Relaxed structures from a DFT study of these cases:
- dicarbonyl(cyclopentadienyl)cobalt adsorbed on a full inhibitor layer of bis(dimethylamino)dimethylsilane (bound by SiMe2(NMe2)2 + H* → SiC4H12N* + C2H7N; 0.7 per nm²) on methylated amorphous SiO2 (a model of SiOCH), with 2.8 Si-CH3 and 1.4 OH per nm²
- the reaction [C4H12NSi]* + CoCp(CO)2 → [C4H12NSi]Co(C5H5)(CO)* + CO (CoCp(CO)2 = dicarbonyl(cyclopentadienyl)cobalt) at a full inhibitor layer of bis(dimethylamino)dimethylsilane (bound by SiMe2(NMe2)2 + H* → SiC4H12N* + C2H7N; 0.7 per nm²) on methylated amorphous SiO2 (a model of SiOCH), with 2.8 Si-CH3 and 1.4 OH per nm²
- the reaction O-H* + CoCp(CO)2 → O-Co(CO)2* + CpH (CoCp(CO)2 = dicarbonyl(cyclopentadienyl)cobalt) at a full inhibitor layer of bis(dimethylamino)dimethylsilane (bound by SiMe2(NMe2)2 + H* → SiC4H12N* + C2H7N; 0.7 per nm²) on methylated amorphous SiO2 (a model of SiOCH), with 2.8 Si-CH3 and 1.4 OH per nm²
- the reaction CoCp(CO)2 → Co(C5H5)(CO)* + CO (CoCp(CO)2 = dicarbonyl(cyclopentadienyl)cobalt) at a full inhibitor layer of bis(dimethylamino)dimethylsilane (bound by SiMe2(NMe2)2 + H* → SiC4H12N* + C2H7N; 0.7 per nm²) on methylated amorphous SiO2 (a model of SiOCH), with 2.8 Si-CH3 and 1.4 OH per nm²

They can include metastable forms and reference structures, such as a clean host or a free molecule. Learned potentials proposed many of the starting structures, and made any amorphous part.

A slab (C15CoH36NO58Si30), relaxed in r2SCAN+rVV10 with the first 34 atoms held:
141
Lattice="12.0481 0 0 -0.1842 12.0409 0 0 0 30" pbc="T T F"
H 6.495 8.504 6
H 1.397 2.37 6.221
H 5.891 4.253 6.189
H 11.44 11.547 6.235
O 0.269 11.591 6.618
O 0.771 2.226 6.933
O 8.161 3.645 7.092
H 10.633 4.226 7.212
Si 6.606 3.958 7.436
Si 6.571 8.685 7.449
Si 0.771 0.764 7.654
O 7.192 10.182 7.744
H 2.94 4.14 7.884
Si 9.444 3.98 8.027
O 5.941 2.668 8.148
O 7.549 7.546 8.092
O 5.076 8.57 8.086
O 2.237 0.405 8.21
O 6.488 5.182 8.481
O 9.145 0.083 8.704
O 11.695 0.874 8.784
O 9.067 5.368 8.81
O 3.884 10.753 8.875
O 9.703 2.679 8.951
Si 7.654 6.183 8.968
Si 7.948 10.878 9.001
Si 3.326 0.06 9.346
Si 10.2 1.178 9.301
Si 4.285 9.267 9.312
O 8.806 9.659 9.647
O 2.968 8.441 9.835
O 6.863 11.426 10.101
O 5.329 9.28 10.562
O 2.308 11.819 10.685
Si 3.014 4.301 9.329
O 3.015 5.896 9.465
O 4.473 1.163 9.661
Si 5.365 2.515 9.669
O 4.38 3.744 9.99
O 1.796 3.609 10.147
O 7.305 6.466 10.516
Si 2.851 7.023 10.579
O 6.534 2.629 10.808
O 10.324 1.089 10.904
Si 9.204 9.483 11.214
O 1.408 6.79 11.288
O 11.724 3.262 11.542
O 10.679 10.036 11.49
O 4.136 7.03 11.582
Si 1.296 3.318 11.662
O 9.019 7.969 11.72
Si 7.095 11.467 11.713
Si 10.464 2.335 11.929
O 9.036 3.156 11.872
Si 4.968 8.401 11.917
Si 7.574 2.413 12.037
Si 7.673 7.093 11.953
Si 2.009 0.296 12.133
O 7.932 0.848 12.06
O 8.177 10.352 12.097
O 1.969 1.931 12.199
O 0.321 11.833 12.345
O 6.408 7.968 12.518
O 1.684 4.573 12.646
Si 1.152 6.121 12.75
O 5.865 11.263 12.741
Si 11.43 10.614 12.799
O 3.97 9.246 12.863
O 7.994 5.962 13.035
O 2.758 11.624 13.249
O 0.261 9.357 13.306
O 10.76 1.824 13.419
O 11.692 6.126 13.35
O 7.058 2.754 13.537
H 9.212 3.89 13.743
O 1.925 7.171 13.741
O 10.403 11.251 13.898
Si 3.349 10.282 13.95
Si 1.126 8.478 14.356
Si 5.971 11.241 14.403
Si 10.319 0.713 14.513
O 9.154 4.273 14.628
Si 8.491 5.769 14.577
H 7.065 9.109 14.725
H 8.283 10.378 14.718
O 8.763 1.01 14.825
O 6.213 0.721 14.93
Si 7.368 1.863 14.908
H 2.853 2.078 14.9
Si 11.291 6.469 14.933
O 9.703 6.807 14.946
O 2.268 9.492 14.877
O 4.541 10.69 14.941
H 1.11 2.377 14.977
C 7.28 10.128 15.053
H 6.219 5.474 15.447
O 0.061 7.832 15.387
C 1.989 2.124 15.572
H 11.475 4.129 15.66
C 7.097 6.054 15.734
H 6.817 7.109 15.706
O 11.178 0.922 15.838
H 3.114 6.757 15.788
C 11.805 5.094 16.041
H 0.846 5.085 16.137
H 7.257 10.15 16.146
N 1.809 0.846 16.238
H 2.168 2.95 16.283
H 3.878 0.536 16.4
C 7.215 2.768 16.495
H 6.301 3.364 16.529
H 4.576 8.895 16.505
H 11.331 10.21 16.59
H 8.067 3.408 16.704
C 3.646 6.887 16.718
H 7.352 5.812 16.767
Si 0.271 0.476 16.941
C 2.985 0.503 17.028
H 11.392 5.234 17.042
C 4.421 7.999 17.086
H 0.934 10.19 17.184
H 7.142 2.013 17.281
C -0.029 10.693 17.289
H 2.716 11.534 17.432
H 3.144 5.006 17.838
C 3.67 5.949 17.811
H 3.142 1.197 17.872
H -0.004 2.568 18.23
H 11.652 10.493 18.298
C 4.926 7.753 18.411
C 11.972 1.501 18.455
Co 2.875 7.738 18.469
C 1.212 7.331 18.589
O 0.094 7.076 18.689
H 10.969 1.31 18.845
C 4.495 6.468 18.841
H 5.537 8.436 18.982
H 0.637 1.275 19.252
C 2.629 9.194 19.335
H 4.717 5.998 19.785
O 2.457 10.172 19.92

A slab (C15CoH36NO58Si30), relaxed in r2SCAN+rVV10 with the first 34 atoms held:
141
Lattice="12.0481 0 0 -0.1842 12.0409 0 0 0 30" pbc="T T F"
H 6.495 8.504 6
H 1.397 2.37 6.221
H 5.891 4.253 6.189
H 11.44 11.547 6.235
O 0.269 11.591 6.618
O 0.771 2.226 6.933
O 8.161 3.645 7.092
H 10.633 4.226 7.212
Si 6.606 3.958 7.436
Si 6.571 8.685 7.449
Si 0.771 0.764 7.654
O 7.192 10.182 7.744
H 2.94 4.14 7.884
Si 9.444 3.98 8.027
O 5.941 2.668 8.148
O 7.549 7.546 8.092
O 5.076 8.57 8.086
O 2.237 0.405 8.21
O 6.488 5.182 8.481
O 9.145 0.083 8.704
O 11.695 0.874 8.784
O 9.067 5.368 8.81
O 3.884 10.753 8.875
O 9.703 2.679 8.951
Si 7.654 6.183 8.968
Si 7.948 10.878 9.001
Si 3.326 0.06 9.346
Si 10.2 1.178 9.301
Si 4.285 9.267 9.312
O 8.806 9.659 9.647
O 2.968 8.441 9.835
O 6.863 11.426 10.101
O 5.329 9.28 10.562
O 2.308 11.819 10.685
Si 3.013 4.297 9.329
O 3.01 5.893 9.461
O 4.472 1.164 9.662
Si 5.365 2.516 9.668
O 4.381 3.746 9.989
O 1.8 3.598 10.149
O 7.316 6.462 10.52
Si 2.851 7.021 10.575
O 6.534 2.632 10.805
O 10.324 1.088 10.904
Si 9.204 9.491 11.215
O 1.408 6.787 11.283
O 11.728 3.258 11.542
O 10.675 10.053 11.492
O 4.141 7.025 11.574
Si 1.299 3.313 11.666
O 9.027 7.976 11.72
Si 7.088 11.469 11.715
Si 10.461 2.337 11.926
O 9.036 3.16 11.858
Si 4.975 8.393 11.913
Si 7.574 2.42 12.034
Si 7.687 7.093 11.954
Si 2.01 0.295 12.133
O 7.921 0.852 12.064
O 8.173 10.355 12.098
O 1.971 1.928 12.213
O 0.325 11.831 12.361
O 6.414 7.96 12.517
O 1.692 4.572 12.642
Si 1.162 6.118 12.747
O 5.859 11.255 12.742
Si 11.419 10.621 12.809
O 3.98 9.232 12.867
O 8.025 5.974 13.044
O 2.76 11.613 13.244
O 0.236 9.352 13.315
O 10.743 1.829 13.417
O 11.706 6.119 13.361
O 7.069 2.78 13.532
O 1.935 7.178 13.726
H 9.207 3.872 13.764
Si 3.362 10.275 13.944
O 10.397 11.264 13.908
Si 1.128 8.473 14.341
Si 5.96 11.26 14.408
Si 10.305 0.729 14.521
O 9.171 4.275 14.642
Si 8.516 5.772 14.585
H 8.276 10.402 14.727
O 8.744 1.015 14.826
H 7.056 9.136 14.756
O 6.187 0.751 14.894
Si 7.353 1.877 14.903
Si 11.323 6.453 14.948
O 2.261 9.5 14.863
O 4.534 10.696 14.947
O 9.734 6.791 14.984
C 7.274 10.159 15.069
H 6.229 5.505 15.432
O 0.091 7.822 15.401
H 1.915 0.285 15.513
H 2.445 1.968 15.554
C 7.111 6.072 15.732
H 6.853 7.134 15.704
O 11.174 0.954 15.831
H 11.472 4.126 15.752
H 0.92 5.035 16.039
C 11.876 5.092 16.055
C 2.311 1.064 16.167
H 7.249 10.203 16.161
H 4.243 8.331 16.29
H 3.302 0.738 16.507
C 7.199 2.775 16.492
H 6.29 3.376 16.525
H 8.057 3.404 16.71
H 0.656 10.412 16.674
H 7.356 5.817 16.764
H 10.954 10.263 16.87
H 11.577 5.285 17.088
Si 11.916 0.56 17.259
N 1.408 1.293 17.277
H 7.11 2.012 17.269
C 4.004 8.159 17.327
C 11.85 10.743 17.27
H 1.778 8.12 17.353
H 2 3.275 17.72
C 2.717 8.056 17.88
O 5.49 11.799 17.927
C 1.882 2.293 18.203
C 4.773 10.952 18.239
H 6.031 8.127 18.291
H -0.036 10.375 18.286
C 4.96 8.06 18.402
H 9.879 0.75 18.603
C 10.871 1.209 18.649
H 2.859 2.011 18.616
H 10.738 2.291 18.582
Co 3.728 9.686 18.727
H 1.192 2.407 19.038
C 2.872 7.911 19.301
C 2.649 10.763 19.509
H 11.3 0.974 19.625
C 4.26 7.869 19.617
H 2.063 7.835 20.012
O 1.928 11.481 20.048
H 4.691 7.758 20.598

A slab (C15CoH36NO58Si30), relaxed in r2SCAN+rVV10 with the first 34 atoms held:
141
Lattice="12.0481 0 0 -0.1842 12.0409 0 0 0 30" pbc="T T F"
H 6.495 8.504 6
H 1.397 2.37 6.221
H 5.891 4.253 6.189
H 11.44 11.547 6.235
O 0.269 11.591 6.618
O 0.771 2.226 6.933
O 8.161 3.645 7.092
H 10.633 4.226 7.212
Si 6.606 3.958 7.436
Si 6.571 8.685 7.449
Si 0.771 0.764 7.654
O 7.192 10.182 7.744
H 2.94 4.14 7.884
Si 9.444 3.98 8.027
O 5.941 2.668 8.148
O 7.549 7.546 8.092
O 5.076 8.57 8.086
O 2.237 0.405 8.21
O 6.488 5.182 8.481
O 9.145 0.083 8.704
O 11.695 0.874 8.784
O 9.067 5.368 8.81
O 3.884 10.753 8.875
O 9.703 2.679 8.951
Si 7.654 6.183 8.968
Si 7.948 10.878 9.001
Si 3.326 0.06 9.346
Si 10.2 1.178 9.301
Si 4.285 9.267 9.312
O 8.806 9.659 9.647
O 2.968 8.441 9.835
O 6.863 11.426 10.101
O 5.329 9.28 10.562
O 2.308 11.819 10.685
Si 3.018 4.296 9.329
O 3.02 5.892 9.464
O 4.473 1.163 9.662
Si 5.367 2.514 9.669
O 4.385 3.745 9.99
O 1.805 3.594 10.148
O 7.303 6.463 10.516
Si 2.849 7.021 10.574
O 6.536 2.628 10.807
O 10.327 1.09 10.902
Si 9.201 9.482 11.215
O 1.401 6.782 11.271
O 11.73 3.265 11.537
O 10.678 10.023 11.496
O 4.13 7.033 11.585
Si 1.301 3.311 11.663
O 9.017 7.967 11.717
Si 7.093 11.471 11.715
Si 10.465 2.34 11.921
O 9.038 3.163 11.861
Si 4.969 8.4 11.917
Si 7.579 2.415 12.032
Si 7.673 7.09 11.951
Si 2.001 0.289 12.134
O 7.939 0.85 12.053
O 8.171 10.35 12.098
O 1.966 1.925 12.216
O 0.311 11.829 12.332
O 6.407 7.963 12.517
O 1.698 4.571 12.638
Si 1.156 6.114 12.734
O 5.865 11.282 12.749
Si 11.429 10.609 12.801
O 3.986 9.251 12.871
O 8 5.964 13.035
O 0.269 9.362 13.316
O 2.73 11.607 13.262
O 10.753 1.828 13.408
O 11.705 6.111 13.351
O 7.069 2.757 13.534
H 9.217 3.896 13.729
O 1.934 7.171 13.713
O 10.399 11.249 13.894
Si 3.352 10.276 13.959
Si 1.138 8.468 14.35
Si 5.961 11.261 14.415
Si 10.32 0.715 14.499
O 9.168 4.277 14.615
Si 8.516 5.777 14.572
H 7.038 9.122 14.722
H 8.268 10.38 14.731
O 8.761 0.997 14.817
O 6.211 0.741 14.943
Si 7.378 1.868 14.906
Si 11.313 6.452 14.937
O 9.731 6.811 14.938
O 2.288 9.465 14.888
O 4.526 10.72 14.954
C 7.261 10.136 15.059
H 3.146 6.117 15.405
O 0.091 7.814 15.392
H 6.252 5.524 15.476
H 11.421 4.12 15.701
O 11.203 0.946 15.803
H 3.134 1.077 15.823
H 1.607 1.972 15.754
C 7.15 6.077 15.752
H 6.898 7.139 15.752
H 0.848 5.025 16.131
C 11.807 5.077 16.051
H 7.231 10.147 16.152
C 3.666 6.104 16.349
C 2.24 1.353 16.395
C 7.266 2.785 16.49
H 6.408 3.457 16.512
H 8.166 3.356 16.704
N 1.523 0.162 16.82
H 3.885 3.941 16.814
H 7.424 5.808 16.773
H 3.86 8.283 16.819
H 11.231 9.939 16.778
C 4.065 4.971 17.083
H 11.429 5.254 17.062
C 4.055 7.259 17.103
H 3.069 11.051 17.1
Si 11.888 0.31 17.162
H 2.568 1.969 17.251
H 7.124 2.041 17.278
C 10.962 10.69 17.524
H 9.871 10.782 17.527
C 2.164 11.335 17.645
H 1.624 10.421 17.896
H 11.881 2.536 18.223
C 4.743 5.421 18.276
Co 2.794 6.118 18.254
C 4.761 6.832 18.271
C 11.511 1.546 18.5
C 1.531 7.251 18.487
H 11.258 10.305 18.501
H 2.479 11.819 18.584
H 10.434 1.632 18.667
O 0.673 7.998 18.662
H 5.152 4.781 19.041
H 5.188 7.471 19.027
C 2.003 4.945 19.223
H 11.976 1.277 19.451
O 1.475 4.156 19.873

A slab (C8H31NO56Si30), relaxed in r2SCAN+rVV10 with the first 34 atoms held:
126
Lattice="12.0481 0 0 -0.1842 12.0409 0 0 0 27.5" pbc="T T F"
H 6.495 8.504 6
H 1.397 2.37 6.221
H 5.891 4.253 6.189
H 11.44 11.547 6.235
O 0.269 11.591 6.618
O 0.771 2.226 6.933
O 8.161 3.645 7.092
H 10.633 4.226 7.212
Si 6.606 3.958 7.436
Si 6.571 8.685 7.449
Si 0.771 0.764 7.654
O 7.192 10.182 7.743
H 2.94 4.14 7.884
Si 9.444 3.98 8.027
O 5.941 2.668 8.148
O 7.549 7.546 8.092
O 5.076 8.57 8.086
O 2.237 0.405 8.21
O 6.488 5.182 8.481
O 9.145 0.083 8.704
O 11.695 0.874 8.784
O 9.067 5.368 8.81
O 3.884 10.753 8.875
O 9.703 2.679 8.951
Si 7.654 6.183 8.968
Si 7.948 10.878 9
Si 3.326 0.06 9.347
Si 10.2 1.178 9.301
Si 4.285 9.267 9.312
O 8.806 9.659 9.647
O 2.968 8.441 9.835
O 6.863 11.426 10.101
O 5.329 9.28 10.562
O 2.308 11.819 10.685
Si 3.013 4.301 9.329
O 3.011 5.896 9.467
O 4.473 1.164 9.662
Si 5.365 2.516 9.669
O 4.38 3.745 9.989
O 1.796 3.606 10.147
O 7.305 6.467 10.515
Si 2.849 7.024 10.582
O 6.535 2.634 10.807
O 10.325 1.089 10.904
Si 9.205 9.486 11.214
O 1.409 6.788 11.297
O 11.727 3.262 11.544
O 10.68 10.037 11.493
O 4.137 7.031 11.582
Si 1.299 3.315 11.663
O 9.019 7.972 11.72
Si 7.094 11.469 11.713
Si 10.466 2.334 11.929
O 9.039 3.158 11.875
Si 7.672 7.097 11.95
Si 4.966 8.403 11.918
Si 7.575 2.416 12.034
Si 2.013 0.294 12.135
O 7.93 0.851 12.056
O 8.179 10.357 12.098
O 1.973 1.929 12.2
O 0.324 11.833 12.345
O 6.408 7.971 12.517
O 1.691 4.568 12.648
O 5.866 11.264 12.742
Si 1.162 6.116 12.761
Si 11.438 10.611 12.799
O 3.967 9.248 12.862
O 7.995 5.965 13.031
O 0.274 9.353 13.294
O 2.759 11.622 13.255
O 10.763 1.82 13.418
O 11.703 6.113 13.371
O 7.06 2.757 13.535
H 9.214 3.895 13.741
O 1.934 7.167 13.747
O 10.418 11.248 13.907
Si 3.354 10.28 13.958
Si 1.139 8.477 14.35
Si 5.971 11.239 14.405
Si 10.316 0.711 14.51
O 9.164 4.285 14.624
Si 8.496 5.778 14.571
H 7.084 9.117 14.7
H 8.291 10.395 14.726
O 8.757 1 14.808
O 6.209 0.723 14.928
Si 7.367 1.858 14.9
H 2.808 2.059 14.853
Si 11.292 6.485 14.942
O 9.702 6.82 14.944
O 2.266 9.499 14.884
O 4.545 10.688 14.945
H 1.077 2.402 14.976
C 7.287 10.132 15.047
H 6.234 5.449 15.446
O 0.063 7.851 15.386
C 1.968 2.145 15.551
C 7.097 6.052 15.728
H 6.799 7.102 15.69
O 11.15 0.939 15.848
H 11.379 4.184 15.816
H 0.833 5.075 16.138
C 11.792 5.15 16.104
H 7.251 10.134 16.139
H 2.19 2.982 16.234
N 1.78 0.887 16.257
H 3.846 0.547 16.37
C 7.231 2.76 16.492
H 6.306 3.334 16.547
H 11.844 10.191 16.552
H 8.075 3.416 16.684
H 7.363 5.821 16.76
C 2.97 0.542 17.023
Si 0.242 0.569 16.974
H 11.448 5.387 17.114
H 7.192 2 17.277
C -0.101 10.82 17.438
H 2.699 11.581 17.445
H 3.164 1.253 17.844
H 0.752 10.452 18.008
H -0.02 2.73 18.143
H 11.055 10.669 18.05
C 11.941 1.679 18.428
H 10.932 1.522 18.82
H 0.597 1.496 19.243

A slab (C15CoH36NO58Si30), relaxed in r2SCAN+rVV10 with the first 34 atoms held:
141
Lattice="12.0481 0 0 -0.1842 12.0409 0 0 0 30" pbc="T T F"
H 6.495 8.504 6
H 1.397 2.37 6.221
H 5.891 4.253 6.189
H 11.44 11.547 6.235
O 0.269 11.591 6.618
O 0.771 2.226 6.933
O 8.161 3.645 7.092
H 10.633 4.226 7.212
Si 6.606 3.958 7.436
Si 6.571 8.685 7.449
Si 0.771 0.764 7.654
O 7.192 10.182 7.744
H 2.94 4.14 7.884
Si 9.444 3.98 8.027
O 5.941 2.668 8.148
O 7.549 7.546 8.092
O 5.076 8.57 8.086
O 2.237 0.405 8.21
O 6.488 5.182 8.481
O 9.145 0.083 8.704
O 11.695 0.874 8.784
O 9.067 5.368 8.81
O 3.884 10.753 8.875
O 9.703 2.679 8.951
Si 7.654 6.183 8.968
Si 7.948 10.878 9.001
Si 3.326 0.06 9.346
Si 10.2 1.178 9.301
Si 4.285 9.267 9.312
O 8.806 9.659 9.647
O 2.968 8.441 9.835
O 6.863 11.426 10.101
O 5.329 9.28 10.562
O 2.308 11.819 10.685
Si 3.025 4.284 9.321
O 3.041 5.88 9.453
O 4.473 1.162 9.664
Si 5.367 2.514 9.663
O 4.386 3.742 9.995
O 1.816 3.544 10.113
O 7.317 6.382 10.54
Si 2.854 7.015 10.553
O 6.544 2.655 10.774
O 10.357 1.098 10.902
O 1.388 6.76 11.207
Si 9.185 9.479 11.212
O 11.763 3.268 11.543
O 10.666 9.992 11.527
Si 1.33 3.277 11.636
O 4.116 7.044 11.586
O 9.012 7.949 11.635
O 9.069 3.203 11.724
Si 7.099 11.508 11.729
Si 10.466 2.377 11.9
Si 4.994 8.39 11.922
O 7.946 0.898 12.009
Si 7.63 2.478 11.964
Si 7.713 7.037 11.96
Si 1.967 0.254 12.126
O 8.156 10.355 12.099
O 1.961 1.889 12.221
O 0.28 11.794 12.332
O 6.427 7.914 12.499
O 1.791 4.549 12.569
Si 1.17 6.064 12.656
Si 11.392 10.592 12.837
O 5.906 11.356 12.826
O 4.07 9.237 12.944
O 8.136 6.028 13.139
O 2.662 11.522 13.237
O 11.722 5.964 13.265
O 10.707 1.869 13.406
O 0.178 9.34 13.439
O 7.145 2.887 13.454
H 4.077 5.483 13.589
O 1.908 7.139 13.64
O 10.357 11.271 13.895
H 5.785 5.445 13.962
H 9.992 8.333 14.04
Si 3.315 10.24 13.98
H 8.354 8.956 14.087
C 4.791 5.446 14.421
Si 1.085 8.364 14.366
Si 10.238 0.737 14.46
Si 5.851 11.479 14.488
C 9.052 8.299 14.593
O 8.66 0.972 14.704
Si 8.532 6.53 14.679
Si 7.387 2 14.825
O 6.085 1.012 14.905
H 4.705 3.228 14.908
Si 11.501 6.047 14.913
O 2.271 9.358 14.882
H 4.288 7.582 15.018
O 4.415 10.872 14.962
O 9.928 5.797 15.172
H 8.094 10.663 15.249
H 1.44 1.807 15.262
C 4.583 4.241 15.268
O 0.057 7.556 15.349
C 4.535 6.585 15.36
H 0.005 3.759 15.548
H 6.807 9.461 15.469
C 7.049 10.525 15.496
H 3.038 1.107 15.558
H 1.463 4.766 15.577
O 7.302 6.137 15.616
H 9.251 8.7 15.588
O 11.045 0.974 15.821
C 0.395 4.746 15.806
C 2.084 1.368 16.027
H 8.619 3.523 16.24
C 7.643 3.036 16.308
H 6.902 3.822 16.431
C 4.249 4.604 16.524
H 11.209 9.92 16.491
H 6.885 10.868 16.523
N 1.467 0.175 16.59
C 4.157 6.051 16.582
Co 6.202 7.164 16.681
H 2.288 2.144 16.784
H 0.282 4.879 16.885
H 3.115 11.272 16.998
Si 11.854 0.249 17.058
H 7.646 2.395 17.193
C 11.002 10.579 17.337
H 4.053 3.943 17.357
H 3.648 6.572 17.381
C 5.265 8.337 17.498
H 9.916 10.625 17.465
C 2.184 11.527 17.506
C 7.538 7.552 17.699
H 1.735 10.596 17.857
O 4.678 9.175 18.022
H 11.409 10.109 18.235
H 11.906 2.355 18.345
H 2.625 0.098 18.388
O 8.43 7.781 18.378
C 11.568 1.335 18.544
H 10.509 1.384 18.805
H 0.063 0.968 19.418

A slab (C10CoH30NO58Si30), relaxed in r2SCAN+rVV10 with the first 34 atoms held:
130
Lattice="12.0481 0 0 -0.1842 12.0409 0 0 0 30" pbc="T T F"
H 6.495 8.504 6
H 1.397 2.37 6.221
H 5.891 4.253 6.189
H 11.44 11.547 6.235
O 0.269 11.591 6.618
O 0.771 2.226 6.933
O 8.161 3.645 7.092
H 10.633 4.226 7.212
Si 6.606 3.958 7.436
Si 6.571 8.685 7.449
Si 0.771 0.764 7.654
O 7.192 10.182 7.744
H 2.94 4.14 7.884
Si 9.444 3.98 8.027
O 5.941 2.668 8.148
O 7.549 7.546 8.092
O 5.076 8.57 8.086
O 2.237 0.405 8.21
O 6.488 5.182 8.481
O 9.145 0.083 8.704
O 11.695 0.874 8.784
O 9.067 5.368 8.81
O 3.884 10.753 8.875
O 9.703 2.679 8.951
Si 7.654 6.183 8.968
Si 7.948 10.878 9.001
Si 3.326 0.06 9.346
Si 10.2 1.178 9.301
Si 4.285 9.267 9.312
O 8.806 9.659 9.647
O 2.968 8.441 9.835
O 6.863 11.426 10.101
O 5.329 9.28 10.562
O 2.308 11.819 10.685
Si 3.025 4.285 9.322
O 3.035 5.881 9.456
O 4.472 1.162 9.662
Si 5.365 2.513 9.662
O 4.389 3.745 9.991
O 1.817 3.545 10.112
O 7.316 6.375 10.543
Si 2.858 7.016 10.558
O 6.542 2.638 10.775
O 10.344 1.092 10.903
O 1.394 6.771 11.221
Si 9.192 9.483 11.209
O 11.753 3.264 11.521
O 10.67 9.994 11.543
Si 1.322 3.278 11.633
O 4.124 7.041 11.585
O 9.013 7.949 11.621
O 9.057 3.199 11.713
Si 7.096 11.499 11.728
Si 10.458 2.38 11.891
Si 4.987 8.393 11.923
O 7.931 0.889 12.046
Si 7.621 2.472 11.969
Si 7.706 7.052 11.951
Si 1.969 0.256 12.128
O 8.162 10.355 12.096
O 1.952 1.891 12.218
O 0.281 11.798 12.343
O 6.427 7.926 12.497
O 1.761 4.547 12.572
Si 1.176 6.07 12.667
O 5.898 11.315 12.812
O 4.05 9.235 12.934
Si 11.387 10.605 12.854
O 8.137 6.071 13.161
O 2.667 11.527 13.239
O 11.725 5.985 13.281
O 10.696 1.889 13.401
O 7.151 2.897 13.458
O 0.171 9.352 13.463
O 4.549 4.674 13.646
O 1.915 7.14 13.659
O 10.343 11.301 13.899
H 10.102 8.389 13.968
H 8.475 9.049 14.027
Si 3.313 10.237 13.98
Si 1.092 8.372 14.38
Si 10.248 0.771 14.476
C 4.983 5.355 14.457
C 9.168 8.384 14.527
Si 5.855 11.441 14.473
Si 8.615 6.64 14.638
O 8.686 1.05 14.793
Si 7.352 2.007 14.828
O 6.095 0.971 14.873
Si 11.521 6.064 14.929
O 2.266 9.374 14.89
O 4.42 10.853 14.962
O 9.937 5.849 15.194
H 1.505 1.859 15.284
H 8.099 10.669 15.267
O 0.068 7.566 15.369
H 6.851 9.415 15.412
H 3.095 1.126 15.528
H 1.443 4.711 15.539
H 9.379 8.777 15.522
C 7.053 10.484 15.479
H -0.053 3.763 15.574
Co 5.658 6.323 15.66
O 7.384 6.397 15.665
O 11.113 0.999 15.803
C 0.386 4.736 15.81
C 2.163 1.406 16.028
C 4.071 6.641 16.223
C 7.385 3.083 16.308
H 8.205 3.802 16.263
H 6.456 3.649 16.412
H 11.316 9.953 16.539
H 6.851 10.792 16.51
N 1.534 0.227 16.606
O 3.023 6.842 16.645
H 2.407 2.173 16.782
H 0.324 4.887 16.89
H 3.167 11.296 17.009
Si 11.919 0.302 17.057
H 7.513 2.47 17.202
C 11.075 10.631 17.359
H 9.985 10.672 17.449
C 2.243 11.571 17.522
H 1.78 10.651 17.881
H 11.948 2.425 18.315
H 11.457 10.19 18.282
H 2.699 0.144 18.397
C 11.613 1.406 18.525
H 10.551 1.453 18.78
H 0.104 1.054 19.408

A slab (C8H31NO56Si30), relaxed in r2SCAN+rVV10 with the first 34 atoms held:
126
Lattice="12.0481 0 0 -0.1842 12.0409 0 0 0 27.5" pbc="T T F"
H 6.495 8.504 6
H 1.397 2.37 6.221
H 5.891 4.253 6.189
H 11.44 11.547 6.235
O 0.269 11.591 6.618
O 0.771 2.226 6.933
O 8.161 3.645 7.092
H 10.633 4.226 7.212
Si 6.606 3.958 7.436
Si 6.571 8.685 7.449
Si 0.771 0.764 7.654
O 7.192 10.182 7.743
H 2.94 4.14 7.884
Si 9.444 3.98 8.027
O 5.941 2.668 8.148
O 7.549 7.546 8.092
O 5.076 8.57 8.086
O 2.237 0.405 8.21
O 6.488 5.182 8.481
O 9.145 0.083 8.704
O 11.695 0.874 8.784
O 9.067 5.368 8.81
O 3.884 10.753 8.875
O 9.703 2.679 8.951
Si 7.654 6.183 8.968
Si 7.948 10.878 9
Si 3.326 0.06 9.347
Si 10.2 1.178 9.301
Si 4.285 9.267 9.312
O 8.806 9.659 9.647
O 2.968 8.441 9.835
O 6.863 11.426 10.101
O 5.329 9.28 10.562
O 2.308 11.819 10.685
Si 3.015 4.298 9.33
O 3.009 5.893 9.467
O 4.472 1.164 9.661
Si 5.365 2.515 9.668
O 4.384 3.747 9.989
O 1.805 3.593 10.149
O 7.307 6.462 10.517
Si 2.848 7.023 10.579
O 6.534 2.629 10.807
O 10.323 1.088 10.903
Si 9.202 9.484 11.215
O 1.404 6.79 11.286
O 11.726 3.263 11.531
O 10.678 10.03 11.494
O 4.134 7.032 11.582
Si 1.297 3.312 11.663
O 9.019 7.969 11.718
Si 7.092 11.47 11.714
Si 10.463 2.34 11.919
O 9.036 3.162 11.861
Si 4.97 8.399 11.917
Si 7.576 2.416 12.033
Si 7.677 7.091 11.952
Si 2.003 0.29 12.134
O 7.933 0.851 12.058
O 8.172 10.352 12.098
O 1.963 1.926 12.216
O 0.313 11.829 12.337
O 6.409 7.962 12.516
O 1.685 4.57 12.641
Si 1.155 6.117 12.748
O 5.862 11.274 12.743
Si 11.43 10.609 12.801
O 3.982 9.248 12.869
O 8.01 5.965 13.036
O 0.263 9.356 13.313
O 2.736 11.609 13.257
O 10.755 1.832 13.409
O 11.696 6.119 13.357
O 7.067 2.762 13.534
H 9.219 3.885 13.747
O 1.928 7.165 13.736
O 10.4 11.252 13.896
Si 3.351 10.274 13.958
Si 1.136 8.469 14.353
Si 5.96 11.254 14.408
Si 10.318 0.719 14.497
O 9.165 4.274 14.63
Si 8.504 5.77 14.577
H 7.073 9.126 14.685
O 8.763 1.008 14.819
H 8.276 10.407 14.753
O 6.212 0.735 14.931
Si 7.372 1.868 14.904
Si 11.306 6.463 14.94
O 2.276 9.478 14.883
O 4.527 10.717 14.949
O 9.717 6.799 14.967
C 7.267 10.135 15.051
H 6.234 5.456 15.435
O 0.072 7.831 15.394
H 1.607 1.893 15.6
H 3.142 1.023 15.719
H 11.445 4.136 15.737
C 7.098 6.055 15.724
H 6.807 7.107 15.676
O 11.198 0.947 15.807
H 0.885 5.047 16.07
C 11.842 5.1 16.055
H 7.209 10.119 16.143
C 2.245 1.318 16.275
C 7.236 2.77 16.495
H 6.319 3.357 16.544
H 8.088 3.414 16.693
H 11.253 9.913 16.699
N 1.541 0.136 16.751
H 7.353 5.829 16.759
Si 11.915 0.275 17.128
H 2.567 1.982 17.094
H 11.509 5.291 17.078
H 3.121 11.091 17.072
H 7.179 2.011 17.279
C 10.993 10.645 17.466
H 9.903 10.734 17.484
C 2.196 11.343 17.597
H 1.687 10.407 17.834
H 11.955 2.455 18.288
H 11.298 10.242 18.434
C 11.57 1.46 18.524
H 2.473 11.836 18.544
H 10.496 1.556 18.707
H -0.009 1.132 19.455
